Relaxed structures: Cmcm YGe3(001) on R-3m RbTmO2(0001)

3 cells of YGe3(001) on 12 of RbTmO2(0001), with [310] along [01-10]; the film is strained by −1.7% and −3.0% in the plane and +1.7% along its normal. The learned potential PET-MAD placed the film on the substrate, for up to three pairs of terminations. DFT then relaxed up to 6 Å on each side of the interface, with the rest of the substrate held and the rest of the film rigid, and the same atoms of each slab alone.

The interface (54 Ge, 72 O, 36 Rb, 36 Tm and 18 Y atoms), relaxed in r2SCAN+rVV10:
216
Lattice="-10.2098 5.8946 0 -10.2098 -5.8946 0 0 0 46.08" pbc="T T F"
Rb -8.635 -3.022 6.8
Rb -17.143 -0.075 6.8
Rb -10.336 -0.075 6.8
Rb -3.53 -0.075 6.8
Rb -12.038 2.872 6.8
Rb -5.231 2.873 6.8
O -6.87 -3.964 8.648
O -15.378 -1.017 8.648
O -8.572 -1.017 8.648
O -1.765 -1.017 8.648
O -10.273 1.931 8.648
O -3.467 1.931 8.648
O -10.17 -3.903 8.753
O -18.678 -0.956 8.753
O -11.871 -0.956 8.753
O -5.065 -0.956 8.753
O -13.573 1.992 8.753
O -6.766 1.992 8.753
Tm -11.907 -4.907 9.76
Tm -13.608 -1.96 9.76
Tm -6.802 -1.96 9.76
Tm -15.31 0.988 9.76
Tm -8.503 0.988 9.76
Tm -10.205 3.935 9.76
Tm -8.521 -4.917 9.908
Tm -10.223 -1.97 9.908
Tm -3.417 -1.97 9.908
Tm -11.925 0.977 9.908
Tm -5.118 0.977 9.908
Tm -6.82 3.925 9.908
O -11.949 -2.966 10.999
O -5.143 -2.966 10.999
O -13.651 -0.019 10.999
O -6.845 -0.019 10.999
O -0.038 -0.019 10.999
O -8.546 2.928 10.999
O -15.293 -2.931 11.051
O -8.486 -2.931 11.051
O -16.994 0.017 11.051
O -10.188 0.017 11.051
O -3.381 0.017 11.051
O -11.889 2.964 11.051
Rb -10.21 -3.93 13.103
Rb -6.807 -3.93 13.103
Rb -15.315 -0.982 13.103
Rb -11.912 -0.982 13.103
Rb -8.508 -0.982 13.103
Rb -5.105 -0.982 13.103
Rb -1.702 -0.982 13.103
Rb -13.613 1.965 13.103
Rb -10.21 1.965 13.103
Rb -6.807 1.965 13.103
Rb -3.403 1.965 13.103
Rb -8.508 4.912 13.103
O -8.508 -4.912 15.21
O -13.613 -1.965 15.21
O -10.21 -1.965 15.21
O -6.807 -1.965 15.21
O -3.403 -1.965 15.21
O -15.315 0.982 15.21
O -11.912 0.982 15.21
O -8.508 0.982 15.21
O -5.105 0.982 15.21
O -1.702 0.982 15.21
O -10.21 3.93 15.21
O -6.806 3.93 15.21
Tm -11.912 -2.947 16.334
Tm -8.508 -2.947 16.334
Tm -5.105 -2.947 16.334
Tm -17.016 0 16.334
Tm -13.613 0 16.334
Tm -10.21 0 16.334
Tm -6.807 0 16.334
Tm -3.403 0 16.334
Tm 0 0 16.334
Tm -11.912 2.947 16.334
Tm -8.508 2.947 16.334
Tm -5.105 2.947 16.334
O -10.21 -3.93 17.457
O -6.807 -3.93 17.457
O -15.315 -0.982 17.457
O -11.912 -0.982 17.457
O -8.508 -0.982 17.457
O -5.105 -0.982 17.457
O -1.702 -0.982 17.457
O -13.613 1.965 17.457
O -10.21 1.965 17.457
O -6.807 1.965 17.457
O -3.403 1.965 17.457
O -8.508 4.912 17.457
Rb -8.508 -4.912 19.564
Rb -13.613 -1.965 19.564
Rb -10.21 -1.965 19.564
Rb -6.807 -1.965 19.564
Rb -3.403 -1.965 19.564
Rb -15.315 0.982 19.564
Rb -11.912 0.982 19.564
Rb -8.508 0.982 19.564
Rb -5.105 0.982 19.564
Rb -1.702 0.982 19.564
Rb -10.21 3.93 19.564
Rb -6.807 3.93 19.564
O -8.532 -2.962 21.63
O -17.04 -0.015 21.624
O -10.23 -0.015 21.624
O -3.426 -0.012 21.629
O -11.933 2.936 21.621
O -5.13 2.932 21.631
O -10.178 -5.877 21.68
O -11.88 -2.935 21.68
O -5.077 -2.927 21.671
O -13.585 0.014 21.667
O -6.777 0.02 21.684
O -8.477 2.964 21.678
Tm -13.605 -3.927 22.742
Tm -6.8 -3.919 22.728
Tm -15.304 -0.982 22.728
Tm -8.499 -0.98 22.741
Tm -1.696 -0.971 22.73
Tm -10.198 1.965 22.725
Tm -13.627 1.957 22.844
Tm -10.22 -3.936 22.879
Tm -11.923 -0.992 22.854
Tm -5.116 -0.987 22.869
Tm -6.817 1.957 22.877
Tm -8.52 4.904 22.852
O -13.655 -1.987 23.817
O -6.848 -1.993 23.82
O -15.359 0.956 23.813
O -8.559 0.956 23.824
O -1.748 0.953 23.825
O -10.253 3.902 23.822
O -16.958 -1.925 23.92
O -10.154 -1.935 23.912
O -18.652 1.011 23.918
O -11.861 1.015 23.902
O -5.049 1.018 23.92
O -13.555 3.958 23.907
Rb -16.925 0.071 25.741
Rb -11.812 3.013 25.726
Rb -15.166 -2.877 25.845
Rb -10.139 0.018 25.806
Rb -8.36 -2.862 25.881
Rb -3.319 0.066 25.864
Ge -8.99 -4.942 29.076
Ge -5.607 -2.976 29.061
Ge -2.174 -1.037 29.101
Y -13.041 1.992 29.216
Y -9.595 3.975 29.18
Ge -12.403 -3.003 29.267
Ge -8.995 -1.014 29.279
Ge -13.625 -0.894 29.294
Y -16.414 0.041 29.265
Ge -5.578 0.938 29.256
Ge -10.229 1.101 29.345
Ge -6.796 3.056 29.318
Ge -7.231 -0.121 31.035
Y -11.252 -4.969 31.081
Y -7.856 -2.992 31.094
Ge -10.641 -2.093 31.055
Ge -15.275 -1.955 31.091
Y -4.447 -1.037 31.083
Ge -11.895 0.012 31.082
Ge -3.832 1.828 31.079
Ge -8.473 1.995 31.085
Ge -18.56 -0.198 31.188
Ge -15.16 1.784 31.19
Ge -11.731 3.71 31.187
Ge -9.115 -4.741 33.166
Ge -12.355 -3.059 33.18
Ge -5.711 -2.771 33.171
Ge -8.955 -1.09 33.189
Ge -13.57 -0.942 33.216
Ge -2.303 -0.819 33.161
Y -16.376 -0.026 33.164
Ge -5.552 0.869 33.185
Ge -10.167 1.026 33.21
Y -12.974 1.937 33.164
Ge -6.766 2.988 33.21
Y -9.567 3.903 33.167
Ge -10.63 -2.114 34.965
Ge -7.227 -0.149 34.965
Ge -3.823 1.816 34.965
Ge -15.251 -1.971 35.082
Ge -18.529 -0.23 35.138
Ge -11.847 -0.006 35.082
Ge -15.125 1.735 35.138
Ge -8.444 1.959 35.082
Ge -11.722 3.7 35.138
Y -11.246 -4.98 35.174
Y -7.843 -3.015 35.174
Y -4.44 -1.05 35.174
Ge -13.556 -0.975 37.055
Ge -10.153 0.99 37.055
Ge -6.75 2.955 37.055
Ge -9.048 -4.86 37.153
Ge -5.644 -2.896 37.153
Ge -2.241 -0.931 37.153
Y -16.351 -0.065 37.196
Y -12.948 1.899 37.196
Y -9.545 3.864 37.196
Ge -12.337 -3.084 37.311
Ge -8.934 -1.12 37.311
Ge -5.531 0.845 37.311
Ge -15.158 -2.132 38.838
Ge -11.755 -0.167 38.838
Ge -8.351 1.798 38.838
Ge -10.561 -2.231 39.082
Ge -7.158 -0.266 39.082
Ge -3.755 1.699 39.082
Y -11.18 -5.094 39.157
Y -7.776 -3.129 39.157
Y -4.373 -1.164 39.157
Ge -18.591 -0.115 39.261
Ge -15.188 1.85 39.261
Ge -11.784 3.815 39.261

The strained slab of Cmcm YGe3(001) alone (54 Ge and 18 Y atoms), relaxed in r2SCAN+rVV10:
72
Lattice="-10.2098 5.8946 0 -10.2098 -5.8946 0 0 0 24" pbc="T T F"
Ge -9.023 -4.913 6.922
Ge -5.62 -2.948 6.922
Ge -2.217 -0.983 6.922
Y -16.451 0.08 6.977
Y -13.048 2.045 6.977
Y -9.645 4.01 6.977
Ge -13.649 -0.84 7.113
Ge -10.246 1.125 7.113
Ge -6.843 3.089 7.113
Ge -12.428 -2.936 7.206
Ge -9.024 -0.971 7.206
Ge -5.622 0.994 7.206
Y -11.258 -4.959 8.945
Y -7.855 -2.994 8.945
Ge -15.299 -1.945 8.867
Y -4.452 -1.029 8.945
Ge -11.895 0.02 8.867
Ge -8.492 1.985 8.867
Ge -10.64 -2.096 8.967
Ge -18.552 -0.195 9.003
Ge -7.236 -0.132 8.969
Ge -15.149 1.77 9.003
Ge -3.833 1.833 8.968
Ge -11.745 3.735 9.003
Ge -9.108 -4.757 11.005
Ge -12.364 -3.055 11.037
Ge -5.705 -2.792 11.004
Ge -8.961 -1.09 11.037
Ge -2.301 -0.827 11.004
Y -16.377 -0.033 10.986
Ge -5.557 0.875 11.037
Y -12.974 1.932 10.986
Y -9.57 3.897 10.986
Ge -13.569 -0.938 11.083
Ge -10.166 1.027 11.083
Ge -6.762 2.992 11.083
Ge -10.628 -2.119 12.805
Ge -7.225 -0.155 12.805
Ge -3.821 1.81 12.805
Ge -15.249 -1.976 12.922
Ge -11.846 -0.011 12.922
Ge -8.443 1.954 12.922
Y -11.244 -4.985 13.014
Y -7.841 -3.02 13.014
Y -4.438 -1.055 13.014
Ge -18.527 -0.236 12.977
Ge -15.124 1.729 12.977
Ge -11.72 3.694 12.977
Ge -13.555 -0.98 14.894
Ge -10.151 0.985 14.894
Ge -6.748 2.95 14.894
Ge -9.046 -4.866 14.993
Ge -5.643 -2.901 14.993
Ge -2.24 -0.936 14.993
Y -16.35 -0.071 15.036
Y -12.946 1.894 15.036
Y -9.543 3.859 15.036
Ge -12.336 -3.09 15.151
Ge -8.932 -1.125 15.151
Ge -5.529 0.84 15.151
Ge -15.156 -2.137 16.678
Ge -11.753 -0.172 16.678
Ge -8.35 1.793 16.678
Ge -10.559 -2.237 16.922
Ge -7.156 -0.272 16.922
Ge -3.753 1.693 16.922
Y -11.178 -5.099 16.997
Y -7.775 -3.134 16.997
Y -4.371 -1.169 16.997
Ge -18.589 -0.12 17.1
Ge -15.186 1.845 17.1
Ge -11.783 3.809 17.1
